Relaxed structures: Cu4ZrS4

Films of Cu4ZrS4 with (001) faces were cut to different thicknesses. Each has the bulk's composition, and bare surfaces. Indices refer to the conventional cell of the ordered crystal (I-42m). The in-plane lattice was held at the bulk's, and all atoms relaxed.

Cu4ZrS4 (I-42m), relaxed in PBEsol (GPAW):
{"group": "I-42m", "cell": {"a": 5.491, "c": 10.687}, "sites": [["Cu", "4c", 0, 0.5, 0], ["Cu", "4e", 0, 0, 0.2589], ["S", "8i", 0.2476, 0.2476, 0.6285], ["Zr", "2a", 0, 0, 0]]}

The (001) surface of Cu4ZrS4 (I-42m), 5.3 Å film, relaxed in HSE06 (VASP):
9
Lattice="5.595 0 0 0 5.595 0 0 0 18.1525" pbc="T T F"
S 4.107 1.488 7.606
S 1.488 4.107 7.606
Cu 0 0 7.786
Cu 2.797 0 9.076
Cu 0 2.797 9.076
Zr 2.797 2.797 9.076
Cu 0 0 10.367
S 1.488 1.488 10.547
S 4.107 4.107 10.547

The (001) surface of Cu4ZrS4 (I-42m), 5.3 Å film, relaxed in PBEsol (GPAW):
9
Lattice="5.4908 0 0 0 5.4908 0 0 0 18.1525" pbc="T T F"
S 4.027 1.464 7.563
S 1.464 4.027 7.563
Cu 0 0 7.862
Cu 2.745 0 9.076
Cu 0 2.745 9.076
Zr 2.745 2.745 9.076
Cu 0 0 10.291
S 1.464 1.464 10.589
S 4.027 4.027 10.589

The (001) surface of Cu4ZrS4 (I-42m), 5.3 Å film, relaxed in r2SCAN (VASP):
9
Lattice="5.5463 0 0 0 5.5463 0 0 0 18.1525" pbc="T T F"
S 4.077 1.469 7.578
S 1.469 4.077 7.578
Cu 0 0 7.845
Cu 2.773 0 9.076
Cu 0 2.773 9.076
Zr 2.773 2.773 9.076
Cu 0 0 10.308
S 1.469 1.469 10.574
S 4.077 4.077 10.574

The (001) surface of Cu4ZrS4 (I-42m), 10.7 Å film, relaxed in HSE06 (VASP):
18
Lattice="5.595 0 0 0 5.595 0 0 0 23.4958" pbc="T T F"
S 4.212 1.383 7.672
S 1.383 4.212 7.672
Cu 0 0 8.813
Cu 2.797 0 9.006
Cu 0 2.797 9.006
Zr 2.797 2.797 8.965
S 1.433 1.433 10.432
S 4.162 4.162 10.432
Cu 0 0 11.609
Cu 2.797 2.797 11.887
S 4.231 1.364 13.064
S 1.364 4.231 13.064
Zr 0 0 14.531
Cu 2.797 0 14.49
Cu 0 2.797 14.49
Cu 2.797 2.797 14.683
S 1.414 1.414 15.824
S 4.18 4.18 15.824

The (001) surface of Cu4ZrS4 (I-42m), 10.7 Å film, relaxed in PBEsol (GPAW):
18
Lattice="5.4908 0 0 0 5.4908 0 0 0 23.4958" pbc="T T F"
S 4.168 1.322 7.71
S 1.322 4.168 7.71
Cu 0 0 8.975
Zr 2.745 2.745 8.991
Cu 2.745 0 9.06
Cu 0 2.745 9.06
S 1.398 1.398 10.488
S 4.093 4.093 10.488
Cu 0 0 11.624
Cu 2.745 2.745 11.872
S 4.144 1.347 13.008
S 1.347 4.144 13.008
Cu 2.745 0 14.436
Cu 0 2.745 14.436
Zr 0 0 14.505
Cu 2.745 2.745 14.521
S 1.423 1.423 15.786
S 4.068 4.068 15.786

The (001) surface of Cu4ZrS4 (I-42m), 10.7 Å film, relaxed in r2SCAN (VASP):
18
Lattice="5.5463 0 0 0 5.5463 0 0 0 23.4958" pbc="T T F"
S 4.21 1.336 7.708
S 1.336 4.21 7.708
Cu 0 0 8.943
Zr 2.773 2.773 8.971
Cu 2.773 0 9.056
Cu 0 2.773 9.056
S 1.416 1.416 10.476
S 4.13 4.13 10.476
Cu 0 0 11.612
Cu 2.773 2.773 11.884
S 4.189 1.357 13.02
S 1.357 4.189 13.02
Cu 2.773 0 14.439
Cu 0 2.773 14.439
Zr 0 0 14.525
Cu 2.773 2.773 14.553
S 1.437 1.437 15.788
S 4.109 4.109 15.788

The (001) surface of Cu4ZrS4 (I-42m), 16.0 Å film, relaxed in HSE06 (VASP):
27
Lattice="5.595 0 0 0 5.595 0 0 0 28.8392" pbc="T T F"
S 4.213 1.382 7.634
S 1.382 4.213 7.634
Cu 0 0 8.786
Zr 2.797 2.797 8.924
Cu 2.797 0 8.969
Cu 0 2.797 8.969
S 1.433 1.433 10.393
S 4.162 4.162 10.393
Cu 0 0 11.575
Cu 2.797 2.797 11.835
S 4.21 1.385 13.045
S 1.385 4.21 13.045
Zr 0 0 14.42
Cu 2.797 0 14.42
Cu 0 2.797 14.42
S 1.385 1.385 15.794
S 4.21 4.21 15.794
Cu 2.797 2.797 17.004
Cu 0 0 17.264
S 4.162 1.433 18.447
S 1.433 4.162 18.447
Cu 2.797 0 19.87
Cu 0 2.797 19.87
Zr 2.797 2.797 19.915
Cu 0 0 20.053
S 1.382 1.382 21.205
S 4.213 4.213 21.205

The (001) surface of Cu4ZrS4 (I-42m), 16.0 Å film, relaxed in PBEsol (GPAW):
27
Lattice="5.4908 0 0 0 5.4908 0 0 0 28.8392" pbc="T T F"
S 4.168 1.322 7.707
S 1.322 4.168 7.707
Cu 0 0 8.976
Zr 2.745 2.745 8.99
Cu 2.745 0 9.056
Cu 0 2.745 9.056
S 1.396 1.396 10.485
S 4.095 4.095 10.485
Cu 0 0 11.636
Cu 2.745 2.745 11.855
S 4.107 1.384 13.045
S 1.384 4.107 13.045
Zr 0 0 14.42
Cu 2.745 0 14.42
Cu 0 2.745 14.42
S 1.384 1.384 15.794
S 4.107 4.107 15.794
Cu 2.745 2.745 16.984
Cu 0 0 17.203
S 4.095 1.396 18.354
S 1.396 4.095 18.354
Cu 2.745 0 19.783
Cu 0 2.745 19.783
Zr 2.745 2.745 19.85
Cu 0 0 19.863
S 1.322 1.322 21.132
S 4.168 4.168 21.132

The (001) surface of Cu4ZrS4 (I-42m), 16.0 Å film, relaxed in r2SCAN (VASP):
27
Lattice="5.5463 0 0 0 5.5463 0 0 0 28.8392" pbc="T T F"
S 4.208 1.339 7.695
S 1.339 4.208 7.695
Cu 0 0 8.92
Cu 2.773 0 9.041
Cu 0 2.773 9.041
Zr 2.773 2.773 8.963
S 1.414 1.414 10.463
S 4.132 4.132 10.463
Cu 0 0 11.604
Cu 2.773 2.773 11.866
S 4.155 1.392 13.044
S 1.392 4.155 13.044
Zr 0 0 14.42
Cu 2.773 0 14.42
Cu 0 2.773 14.42
S 1.392 1.392 15.795
S 4.155 4.155 15.795
Cu 2.773 2.773 16.973
Cu 0 0 17.236
S 4.132 1.414 18.376
S 1.414 4.132 18.376
Cu 2.773 0 19.798
Cu 0 2.773 19.798
Cu 0 0 19.919
Zr 2.773 2.773 19.876
S 1.339 1.339 21.144
S 4.208 4.208 21.144

The (001) surface of Cu4ZrS4 (I-42m), 21.4 Å film, relaxed in HSE06 (VASP):
36
Lattice="5.595 0 0 0 5.595 0 0 0 34.1825" pbc="T T F"
S 4.213 1.382 7.592
S 1.382 4.213 7.592
Cu 0 0 8.743
Cu 2.797 0 8.925
Cu 0 2.797 8.925
Zr 2.797 2.797 8.882
S 1.433 1.433 10.35
S 4.162 4.162 10.35
Cu 0 0 11.537
Cu 2.797 2.797 11.794
S 4.211 1.384 13.003
S 1.384 4.211 13.003
Zr 0 0 14.378
Cu 2.797 0 14.377
Cu 0 2.797 14.377
S 1.386 1.386 15.751
S 4.209 4.209 15.751
Cu 2.797 2.797 16.973
Cu 0 0 17.209
S 4.183 1.412 18.432
S 1.412 4.183 18.432
Cu 2.797 0 19.806
Cu 0 2.797 19.806
Zr 2.797 2.797 19.805
S 1.413 1.413 21.179
S 4.182 4.182 21.179
Cu 0 0 22.389
Cu 2.797 2.797 22.646
S 4.23 1.365 23.833
S 1.365 4.23 23.833
Zr 0 0 25.3
Cu 2.797 0 25.257
Cu 0 2.797 25.257
Cu 2.797 2.797 25.44
S 1.416 1.416 26.59
S 4.179 4.179 26.59

The (001) surface of Cu4ZrS4 (I-42m), 21.4 Å film, relaxed in PBEsol (GPAW):
36
Lattice="5.4908 0 0 0 5.4908 0 0 0 34.1825" pbc="T T F"
S 4.169 1.322 7.705
S 1.322 4.169 7.705
Cu 0 0 8.975
Zr 2.745 2.745 8.987
Cu 2.745 0 9.054
Cu 0 2.745 9.054
S 1.396 1.396 10.482
S 4.095 4.095 10.482
Cu 0 0 11.633
Cu 2.745 2.745 11.852
S 4.108 1.383 13.042
S 1.383 4.108 13.042
Zr 0 0 14.418
Cu 2.745 0 14.416
Cu 0 2.745 14.416
S 1.386 1.386 15.79
S 4.104 4.104 15.79
Cu 2.745 2.745 16.997
Cu 0 0 17.185
S 4.132 1.359 18.392
S 1.359 4.132 18.392
Cu 2.745 0 19.767
Cu 0 2.745 19.767
Zr 2.745 2.745 19.765
S 1.362 1.362 21.141
S 4.129 4.129 21.141
Cu 0 0 22.33
Cu 2.745 2.745 22.549
S 4.141 1.349 23.7
S 1.349 4.141 23.7
Cu 2.745 0 25.129
Cu 0 2.745 25.129
Zr 0 0 25.196
Cu 2.745 2.745 25.207
S 1.423 1.423 26.477
S 4.067 4.067 26.477

The (001) surface of Cu4ZrS4 (I-42m), 21.4 Å film, relaxed in r2SCAN (VASP):
36
Lattice="5.5463 0 0 0 5.5463 0 0 0 34.1825" pbc="T T F"
S 4.209 1.338 7.664
S 1.338 4.209 7.664
Cu 0 0 8.897
Zr 2.773 2.773 8.933
Cu 2.773 0 9.007
Cu 0 2.773 9.007
S 1.414 1.414 10.434
S 4.133 4.133 10.434
Cu 0 0 11.58
Cu 2.773 2.773 11.837
S 4.155 1.391 13.022
S 1.391 4.155 13.022
Zr 0 0 14.402
Cu 2.773 0 14.4
Cu 0 2.773 14.4
S 1.394 1.394 15.778
S 4.152 4.152 15.778
Cu 2.773 2.773 16.977
Cu 0 0 17.206
S 4.167 1.379 18.404
S 1.379 4.167 18.404
Cu 2.773 0 19.782
Cu 0 2.773 19.782
Zr 2.773 2.773 19.781
S 1.382 1.382 21.16
S 4.164 4.164 21.16
Cu 0 0 22.346
Cu 2.773 2.773 22.603
S 4.187 1.359 23.748
S 1.359 4.187 23.748
Zr 0 0 25.25
Cu 2.773 0 25.176
Cu 0 2.773 25.176
Cu 2.773 2.773 25.285
S 1.435 1.435 26.518
S 4.111 4.111 26.518
